Relaxed surfaces of NaBaAgH4 (P3m1)

Miller indices refer to the conventional cell with roughly a = 5.8 Å, c = 7.7 Å. A slab's termination, or an adsorbate's site, needn't be the most stable one. Unless it was free, the lattice is the bulk crystal's, which may come from another functional.

A (11-20) slab (6 Ag, 6 Ba, 24 H and 6 Na atoms), relaxed in r2SCAN with the first 18 atoms held:
42
Lattice="7.6739 0 0 0 9.9072 0 0 0 24.3528" pbc="T T F"
H 6.111 5.756 10.705
H 1.369 9.074 10.733
H 6.111 0.802 10.787
H 1.369 4.12 10.76
Ba 3.69 0 12.176
Na 7.667 0 12.176
H 1.369 1.667 12.176
Ag 2.137 3.302 12.176
H 3.906 3.302 12.176
Ba 6.5 3.302 12.176
Na 1.448 6.605 12.176
H 3.69 6.605 12.176
Ag 5.463 6.605 12.176
H 6.111 8.303 12.176
H 6.111 0.802 13.565
H 1.369 4.12 13.593
H 6.111 5.756 13.647
H 1.369 9.074 13.62
H 5.79 6.099 8.115
H 1.084 9.323 8.115
H 3.633 2.223 8.925
Na 7.493 4.951 8.946
H 1.339 6.585 9.163
Ba 6.481 8.279 9.189
Na 1.675 1.279 9.344
Ag 2.093 8.258 9.25
H 6.206 3.312 9.459
Ba 3.793 5.175 9.552
H 3.848 8.135 9.551
Ag 5.148 1.829 9.653
Ag 5.148 1.829 14.7
Ba 3.793 5.175 14.801
H 3.848 8.135 14.802
H 6.206 3.312 14.894
Na 1.675 1.279 15.008
Ag 2.093 8.258 15.103
H 1.339 6.585 15.19
Ba 6.481 8.279 15.163
H 3.633 2.223 15.428
Na 7.493 4.951 15.407
H 5.79 6.099 16.238
H 1.084 9.323 16.238

A (11-20) slab (6 Ag, 6 Ba, 24 H and 6 Na atoms), relaxed in r2SCAN with the first 26 atoms held:
42
Lattice="7.6739 0 0 0 9.9072 0 0 0 24.3528" pbc="T T F"
H 5.79 6.099 6.865
H 1.084 9.323 6.865
H 3.633 2.223 7.675
Na 7.493 4.951 7.696
H 1.339 6.585 7.913
Ba 6.481 8.279 7.939
Ag 2.093 8.258 8
Na 1.675 1.279 8.094
H 6.206 3.312 8.209
Ba 3.793 5.175 8.302
H 3.848 8.135 8.301
Ag 5.148 1.829 8.403
H 6.111 0.802 9.537
H 1.369 4.12 9.51
H 6.111 5.756 9.455
H 1.369 9.074 9.483
Ba 3.69 0 10.926
Na 7.667 0 10.926
H 1.369 1.667 10.926
Ag 2.137 3.302 10.926
H 3.906 3.302 10.926
Ba 6.5 3.302 10.926
Na 1.448 6.605 10.926
H 3.69 6.605 10.926
Ag 5.463 6.605 10.926
H 6.111 8.303 10.926
H 1.283 8.631 12.099
H 1.387 4.083 12.446
H 6.248 5.874 12.382
H 5.864 0.888 12.523
H 3.833 8.325 13.444
Ag 5.002 2.025 13.585
H 6.15 3.467 13.604
Ba 3.807 5.304 13.579
Ag 2.062 8.374 13.728
Na 1.736 1.577 13.757
Ba 6.478 8.353 13.869
Na 7.509 5.046 14.208
H 1.411 6.701 14.229
H 3.582 2.557 14.42
H 1.057 9.584 14.687
H 5.784 6.219 15.003

A (11-20) slab with CO added as an adsorbate (6 Ag, 6 Ba, 1 C, 24 H, 6 Na and 1 O atoms), relaxed in r2SCAN with the first 26 atoms held:
44
Lattice="7.6739 0 0 0 9.9072 0 0 0 24.3528" pbc="T T F"
H 5.79 6.099 6.865
H 1.084 9.323 6.865
H 3.633 2.223 7.675
Na 7.493 4.951 7.696
H 1.339 6.585 7.913
Ba 6.481 8.279 7.939
Ag 2.093 8.258 8
Na 1.675 1.279 8.094
H 6.206 3.312 8.209
Ba 3.793 5.175 8.302
H 3.848 8.135 8.301
Ag 5.148 1.829 8.403
H 6.111 0.802 9.537
H 1.369 4.12 9.51
H 6.111 5.756 9.455
H 1.369 9.074 9.483
Ba 3.69 0 10.926
Na 7.667 0 10.926
H 1.369 1.667 10.926
Ag 2.137 3.302 10.926
H 3.906 3.302 10.926
Ba 6.5 3.302 10.926
Na 1.448 6.605 10.926
H 3.69 6.605 10.926
Ag 5.463 6.605 10.926
H 6.111 8.303 10.926
H 1.283 8.613 12.109
H 5.871 0.872 12.394
H 1.435 4.175 12.408
H 6.182 5.727 12.364
H 3.862 8.299 13.44
Ba 3.711 5.406 13.542
Na 1.58 1.748 13.73
Ag 2.103 8.47 13.74
Ag 5.485 2.017 13.856
H 7.05 2.852 13.925
Ba 6.531 8.363 13.869
H 3.855 2.617 14.048
Na 7.47 5.004 14.247
H 1.373 6.756 14.214
H 1.142 9.653 14.702
H 5.759 6.184 14.967
C 5.493 0.949 15.799
O 5.28 1.212 16.883

A (11-20) slab (6 Ag, 6 Ba, 24 H and 6 Na atoms), relaxed in r2SCAN with the first 26 atoms held:
42
Lattice="7.6739 0 0 0 9.9072 0 0 0 24.3528" pbc="T T F"
H 5.79 6.099 6.865
H 1.084 9.323 6.865
H 3.633 2.223 7.675
Na 7.493 4.951 7.696
H 1.339 6.585 7.913
Ba 6.481 8.279 7.939
Ag 2.093 8.258 8
Na 1.675 1.279 8.094
H 6.206 3.312 8.209
Ba 3.793 5.175 8.302
H 3.848 8.135 8.301
Ag 5.148 1.829 8.403
H 6.111 0.802 9.537
H 1.369 4.12 9.51
H 6.111 5.756 9.455
H 1.369 9.074 9.483
Ba 3.69 0 10.926
Na 7.667 0 10.926
H 1.369 1.667 10.926
Ag 2.137 3.302 10.926
H 3.906 3.302 10.926
Ba 6.5 3.302 10.926
Na 1.448 6.605 10.926
H 3.69 6.605 10.926
Ag 5.463 6.605 10.926
H 6.111 8.303 10.926
H 1.266 8.599 12.104
H 5.844 0.844 12.434
H 1.429 4.197 12.392
H 6.167 5.736 12.376
H 3.837 8.302 13.456
Ba 3.689 5.409 13.554
Ag 5.392 2.166 13.718
Ag 2.072 8.457 13.737
Na 1.581 1.741 13.752
H 7.027 2.822 13.925
Ba 6.506 8.359 13.854
H 3.775 2.589 14.156
H 1.341 6.75 14.221
Na 7.435 4.985 14.266
H 1.099 9.642 14.692
H 5.735 6.205 14.973
